Relaxed structures from a DFT study of interstitial Ag in HfO2 (P21/c)

They can include metastable forms and reference structures, such as a clean host or a free molecule. Learned potentials proposed many of the starting structures, and made any amorphous part.

A periodic cell (AgHf48O96, charge +3), relaxed in r2SCAN:
145
Lattice="-4.2421 10.3633 -5.2226 4.2421 10.3633 5.2226 11.0983 -5.1817 -5.2226" pbc="T T T"
Hf 7.757 7.558 -8.922
O 6.185 6.441 -7.947
O 6.682 3.921 -7.72
O 6.686 9.106 -7.745
O 8.473 1.714 -7.026
O 8.491 6.9 -7.014
O 3.379 6.953 -7.008
Hf 5.115 8 -6.753
Hf 5.105 2.806 -6.739
Hf -0.012 7.993 -6.75
Hf 7.295 0.218 -6.28
Hf 2.254 5.441 -6.312
Hf 7.297 5.395 -6.31
Hf 2.193 10.581 -6.291
Hf 7.312 10.569 -6.346
O 9.032 -0.877 -6.085
O 3.947 4.34 -6.056
O 9.032 4.315 -6.036
O -1.187 9.507 -6.042
O 3.927 9.513 -6.032
O 9.052 9.51 -6.05
O 5.759 11.692 -5.366
O 10.849 -3.847 -5.346
O 5.721 1.337 -5.316
O 10.852 1.334 -5.343
O 0.622 6.516 -5.322
O 5.734 6.522 -5.337
O 10.84 6.501 -5.274
O 0.622 11.712 -5.31
O 10.842 11.707 -5.327
O 6.235 3.841 -5.107
O 1.117 9.03 -5.101
O 6.247 9.027 -5.127
O 8.042 0.85 -4.412
O 2.936 6.049 -4.408
O 8.022 6.024 -4.387
O -2.178 11.22 -4.412
O 2.937 11.241 -4.359
O 8.052 11.196 -4.428
Hf 9.776 -0.218 -4.153
Hf 4.673 10.145 -4.164
Hf 9.715 4.922 -4.132
Hf 4.672 4.968 -4.134
Hf -0.461 10.145 -4.139
Hf 9.743 10.149 -4.125
Hf 9.788 15.34 -4.129
Hf 6.962 12.742 -3.779
Hf 6.854 2.363 -3.69
Hf 11.98 2.37 -3.694
Hf 1.798 7.579 -3.695
Hf 6.863 7.558 -3.704
Hf 11.979 12.742 -3.695
Hf 1.754 12.77 -3.717
Hf 11.675 7.55 -3.504
O 8.663 13.78 -3.46
O 8.615 -1.73 -3.44
O 8.589 3.41 -3.436
O 3.478 3.463 -3.43
O -1.629 8.621 -3.432
O 3.496 8.649 -3.418
O 8.614 8.602 -3.416
O -1.599 13.794 -3.419
O 3.537 13.815 -3.424
O 5.366 11.642 -2.788
O 10.417 1.246 -2.742
O 5.283 1.257 -2.699
O 5.287 6.442 -2.724
O 0.203 6.46 -2.718
O 0.253 11.606 -2.683
O 10.417 11.595 -2.712
O 5.303 16.808 -2.702
O 10.285 6.379 -2.64
O 5.926 14.348 -2.581
O 5.793 -1.246 -2.479
O 0.617 3.939 -2.539
O 5.784 3.922 -2.497
O 10.908 3.918 -2.519
O 0.667 9.085 -2.503
O 5.794 9.131 -2.509
O 0.71 14.278 -2.461
O 10.845 9.084 -2.433
O 7.596 1.73 -1.781
O 12.724 1.743 -1.798
O 2.47 1.751 -1.802
O 2.499 6.924 -1.789
O 7.548 6.947 -1.761
O 12.673 6.912 -1.797
O 2.605 12.063 -1.759
O 7.597 12.125 -1.805
O 2.511 17.231 -1.797
Hf 4.535 13.177 -1.717
Hf -0.883 2.775 -1.505
Hf 4.211 2.805 -1.522
Hf 9.328 2.793 -1.533
Hf -0.928 7.966 -1.527
Hf 4.232 7.985 -1.526
Hf -0.907 13.159 -1.507
Hf 9.249 7.985 -1.442
Hf 1.337 0.214 -1.09
Hf 1.332 5.4 -1.082
Hf 6.423 5.387 -1.092
Hf 1.251 10.454 -1.096
Hf 6.468 10.578 -1.096
Hf 1.255 15.815 -1.097
Hf 11.539 5.359 -1.049
O 3.069 14.656 -0.858
O 3.049 4.325 -0.809
O 8.173 4.34 -0.836
O 13.279 4.335 -0.814
O 3.032 9.511 -0.793
O 8.159 9.531 -0.793
O 4.891 11.71 -0.16
O 4.861 6.514 -0.101
O 9.975 6.525 -0.078
Ag 2.556 12.954 0.001
O 0.248 3.833 0.088
O 5.362 3.847 0.125
O 10.478 3.838 0.08
O 0.249 9.029 0.101
O 5.369 9.019 0.106
O 10.452 9.035 0.144
O 5.371 14.226 0.053
O 0.251 19.394 0.103
O 0.222 14.199 0.162
O 2.057 6.038 0.821
O 7.174 6.028 0.815
O 12.28 6.024 0.838
O 7.159 11.217 0.828
O 2.081 16.397 0.795
O 2.044 11.253 0.86
Hf 3.776 4.968 1.091
Hf 8.915 5.005 1.05
Hf 3.858 10.094 1.098
Hf 8.898 10.158 1.125
Hf 3.862 15.454 1.097
Hf 6.017 7.535 1.521
Hf 11.126 7.571 1.535
Hf 6.02 12.75 1.508
O 7.729 8.62 1.799
O 2.602 8.677 1.798
O 2.507 13.845 1.761
O 4.418 6.442 2.511
O 4.403 11.63 2.463
O 4.937 9.103 2.713
Hf 3.338 8.01 3.703

A periodic cell (AgHf48O96, charge +2, net moment 1 μB), relaxed in r2SCAN:
145
Lattice="-4.2421 10.3633 -5.2226 4.2421 10.3633 5.2226 11.0983 -5.1817 -5.2226" pbc="T T T"
Hf 7.723 7.537 -8.917
O 6.161 6.422 -7.929
O 6.671 3.92 -7.713
O 6.666 9.098 -7.719
O 8.486 1.737 -7.021
O 3.369 6.917 -7.02
O 8.481 6.891 -7.014
Hf 5.092 2.806 -6.742
Hf -0.016 7.993 -6.742
Hf 5.087 7.988 -6.747
Hf 7.324 0.224 -6.315
Hf 2.21 5.401 -6.308
Hf 7.309 5.381 -6.326
Hf 2.193 10.577 -6.319
Hf 7.33 10.56 -6.308
O 9.09 4.327 -6.071
O -1.183 9.523 -6.053
O 9.04 -0.858 -6.042
O 3.948 4.336 -6.029
O 3.926 9.513 -6.042
O 9.039 9.492 -6.03
O 10.914 6.501 -5.393
O 10.836 -3.853 -5.323
O 5.737 1.339 -5.326
O 10.842 1.33 -5.336
O 0.636 6.519 -5.338
O 5.777 6.525 -5.299
O 0.634 11.713 -5.344
O 5.745 11.683 -5.334
O 10.842 11.693 -5.313
O 6.263 3.86 -5.074
O 1.127 9.034 -5.131
O 6.224 9.044 -5.11
O 8.161 6.123 -4.461
O 8.045 0.854 -4.407
O 2.943 6.045 -4.401
O -2.187 11.219 -4.403
O 2.93 11.235 -4.414
O 8.043 11.214 -4.402
Hf 10.033 4.963 -4.327
Hf -0.455 10.15 -4.151
Hf 9.778 -0.227 -4.144
Hf 4.65 4.964 -4.115
Hf 9.776 10.149 -4.126
Hf 4.639 10.167 -4.136
Hf 9.759 15.326 -4.137
Hf 6.843 2.329 -3.714
Hf 12.012 2.354 -3.696
Hf 1.763 7.563 -3.714
Hf 6.822 7.649 -3.702
Hf 12.03 7.573 -3.701
Hf 1.765 12.745 -3.694
Hf 6.882 12.739 -3.698
Hf 11.985 12.734 -3.702
O 8.673 3.392 -3.519
O -1.615 8.615 -3.457
O 8.605 -1.741 -3.431
O 3.487 3.44 -3.432
O 3.492 8.635 -3.433
O 8.582 8.633 -3.403
O -1.652 13.792 -3.408
O 3.488 13.835 -3.431
O 8.6 13.81 -3.425
O 10.441 6.434 -2.77
O 10.415 1.247 -2.712
O 5.298 1.251 -2.724
O 0.195 6.437 -2.735
O 5.287 6.443 -2.672
O 0.205 11.625 -2.746
O 5.303 11.629 -2.725
O 10.412 11.618 -2.711
O 5.298 16.806 -2.731
O 10.924 3.921 -2.55
Ag 8.107 5.183 -2.609
O 5.799 -1.254 -2.511
O 0.69 3.93 -2.503
O 5.77 3.93 -2.451
O 0.698 9.117 -2.542
O 5.797 9.117 -2.509
O 10.913 9.112 -2.498
O 0.666 14.284 -2.476
O 5.808 14.305 -2.515
O 2.473 1.738 -1.793
O 7.629 1.73 -1.819
O 12.719 1.728 -1.788
O 2.478 6.937 -1.779
O 12.724 6.924 -1.79
O 2.522 12.117 -1.813
O 7.606 12.105 -1.791
O 2.485 17.294 -1.765
O 7.538 6.973 -1.702
Hf -0.869 7.956 -1.575
Hf 9.389 2.714 -1.52
Hf -0.879 2.805 -1.517
Hf 4.181 2.79 -1.521
Hf 4.2 8.009 -1.526
Hf 9.368 8.035 -1.507
Hf -0.894 13.164 -1.528
Hf 4.246 13.19 -1.527
Hf 1.394 10.587 -1.165
Hf 1.317 0.213 -1.077
Hf 1.323 5.392 -1.093
Hf 11.562 5.399 -1.107
Hf 6.433 10.591 -1.078
Hf 1.325 15.758 -1.071
Hf 6.178 5.401 -0.895
O 8.05 4.24 -0.761
O 3.064 4.346 -0.807
O 13.268 4.318 -0.821
O 3.097 9.549 -0.845
O 8.167 9.51 -0.815
O 3.058 14.689 -0.818
O 9.948 6.503 -0.147
O 4.864 11.711 -0.108
O 4.752 6.562 -0.031
O 0.361 8.982 0.032
O 0.249 3.834 0.109
O 10.434 3.838 0.077
O 5.369 9.033 0.114
O 10.474 9.025 0.104
O 0.237 14.195 0.123
O 5.375 14.216 0.102
O 0.235 19.389 0.116
O 5.297 3.862 0.171
O 2.016 5.995 0.846
O 7.121 6.036 0.849
O 12.263 6.028 0.808
O 2.049 11.199 0.808
O 7.171 11.222 0.821
O 2.054 16.385 0.832
Hf 8.903 4.982 1.105
Hf 8.888 10.139 1.093
Hf 3.789 10.153 1.094
Hf 3.796 15.332 1.078
Hf 3.719 4.958 1.165
Hf 11.119 7.558 1.521
Hf 5.992 12.74 1.518
Hf 5.982 7.589 1.576
O 2.635 8.608 1.78
O 7.725 8.626 1.799
O 2.639 13.807 1.794
O 4.415 6.428 2.542
O 4.422 11.615 2.504
O 4.917 9.108 2.736
Hf 3.35 7.982 3.715

A periodic cell (AgHf48O96, charge +1), relaxed in r2SCAN:
145
Lattice="-4.2421 10.3633 -5.2226 4.2421 10.3633 5.2226 11.0983 -5.1817 -5.2226" pbc="T T T"
Hf 7.738 7.544 -8.935
O 6.171 6.43 -7.937
O 6.67 3.925 -7.711
O 6.672 9.085 -7.718
O 8.51 6.88 -7.087
O 8.471 1.737 -6.995
O 3.369 6.912 -7.011
Hf 5.097 2.806 -6.74
Hf -0.016 7.989 -6.739
Hf 5.087 7.986 -6.742
Hf 7.316 0.185 -6.33
Hf 2.198 5.4 -6.31
Hf 7.325 5.424 -6.342
Hf 2.189 10.58 -6.317
Hf 7.314 10.568 -6.31
O 9.052 -0.865 -6.053
O 3.938 4.329 -6.026
O 9.065 4.343 -6.049
O -1.186 9.512 -6.043
O 3.922 9.514 -6.048
O 9.026 9.479 -6.025
O 10.912 6.507 -5.373
O 10.844 -3.851 -5.33
O 5.743 1.316 -5.341
O 10.838 1.332 -5.329
O 0.628 6.521 -5.33
O 5.771 6.511 -5.306
O 0.627 11.715 -5.344
O 5.734 11.699 -5.343
O 10.844 11.699 -5.316
O 6.256 3.832 -5.073
O 1.122 9.037 -5.12
O 6.217 9.042 -5.109
O 8.227 6.279 -4.571
O 8.013 0.749 -4.398
O 2.929 6.048 -4.4
O -2.176 11.227 -4.424
O 2.93 11.24 -4.42
O 8.045 11.229 -4.415
Hf 9.961 4.984 -4.245
Hf 9.79 -0.242 -4.135
Hf 4.626 4.968 -4.117
Hf -0.457 10.149 -4.141
Hf 9.771 10.15 -4.128
Hf 4.643 10.168 -4.138
Hf 9.764 15.325 -4.133
Hf 6.885 2.255 -3.744
Hf 11.989 2.362 -3.691
Hf 1.755 7.568 -3.698
Hf 6.85 7.632 -3.688
Hf 12.016 7.569 -3.699
Hf 1.763 12.749 -3.696
Hf 6.881 12.738 -3.701
Hf 11.982 12.737 -3.692
O 8.795 3.216 -3.593
O 8.616 -1.76 -3.43
O 3.47 3.446 -3.426
O -1.627 8.627 -3.431
O 3.48 8.648 -3.429
O 8.566 8.687 -3.376
O -1.642 13.814 -3.417
O 3.487 13.832 -3.424
O 8.604 13.812 -3.418
Ag 7.596 4.919 -3.062
O 5.301 1.241 -2.732
O 10.431 1.222 -2.706
O 0.185 6.443 -2.722
O 10.43 6.441 -2.749
O 5.264 6.462 -2.68
O 0.204 11.624 -2.742
O 5.303 11.633 -2.729
O 10.412 11.614 -2.716
O 5.3 16.799 -2.723
O 5.8 -1.262 -2.504
O 0.688 3.932 -2.504
O 10.927 3.937 -2.518
O 0.684 9.113 -2.52
O 5.788 9.127 -2.504
O 10.91 9.097 -2.504
O 0.669 14.287 -2.474
O 5.807 14.299 -2.511
O 5.723 3.933 -2.441
O 2.479 1.732 -1.799
O 7.611 1.741 -1.82
O 12.723 1.725 -1.791
O 2.484 6.933 -1.783
O 12.729 6.917 -1.794
O 2.516 12.11 -1.808
O 7.614 12.098 -1.794
O 2.483 17.295 -1.758
O 7.571 6.935 -1.747
Hf -0.878 2.801 -1.526
Hf 4.185 2.803 -1.513
Hf 9.361 2.771 -1.531
Hf -0.893 7.977 -1.535
Hf 4.212 8.005 -1.525
Hf 9.329 7.992 -1.516
Hf -0.892 13.167 -1.528
Hf 4.236 13.188 -1.527
Hf 1.322 0.212 -1.082
Hf 1.32 5.403 -1.09
Hf 11.555 5.405 -1.095
Hf 1.372 10.586 -1.138
Hf 6.437 10.59 -1.08
Hf 1.323 15.761 -1.068
Hf 6.308 5.442 -0.897
O 3.049 4.336 -0.801
O 8.114 4.297 -0.803
O 13.272 4.32 -0.812
O 3.079 9.534 -0.831
O 8.156 9.5 -0.8
O 3.054 14.693 -0.813
O 9.968 6.502 -0.122
O 4.864 11.709 -0.112
O 4.798 6.565 -0.036
O 0.254 3.842 0.104
O 10.464 3.84 0.093
O 0.323 9.011 0.068
O 5.367 9.039 0.119
O 10.464 9.008 0.102
O 0.237 14.203 0.122
O 5.368 14.217 0.104
O 0.242 19.39 0.12
O 5.324 3.874 0.166
O 2.032 6.026 0.831
O 12.277 6.032 0.817
O 2.059 11.211 0.812
O 7.175 11.227 0.819
O 2.052 16.391 0.841
O 7.155 6.055 0.874
Hf 3.742 4.968 1.141
Hf 8.913 4.964 1.086
Hf 3.782 10.149 1.091
Hf 8.886 10.128 1.089
Hf 3.793 15.334 1.087
Hf 11.117 7.553 1.523
Hf 5.991 12.736 1.517
Hf 5.976 7.593 1.578
O 2.623 8.618 1.791
O 7.719 8.632 1.813
O 2.635 13.806 1.79
O 4.418 6.432 2.539
O 4.426 11.613 2.5
O 4.916 9.106 2.736
Hf 3.342 7.985 3.715
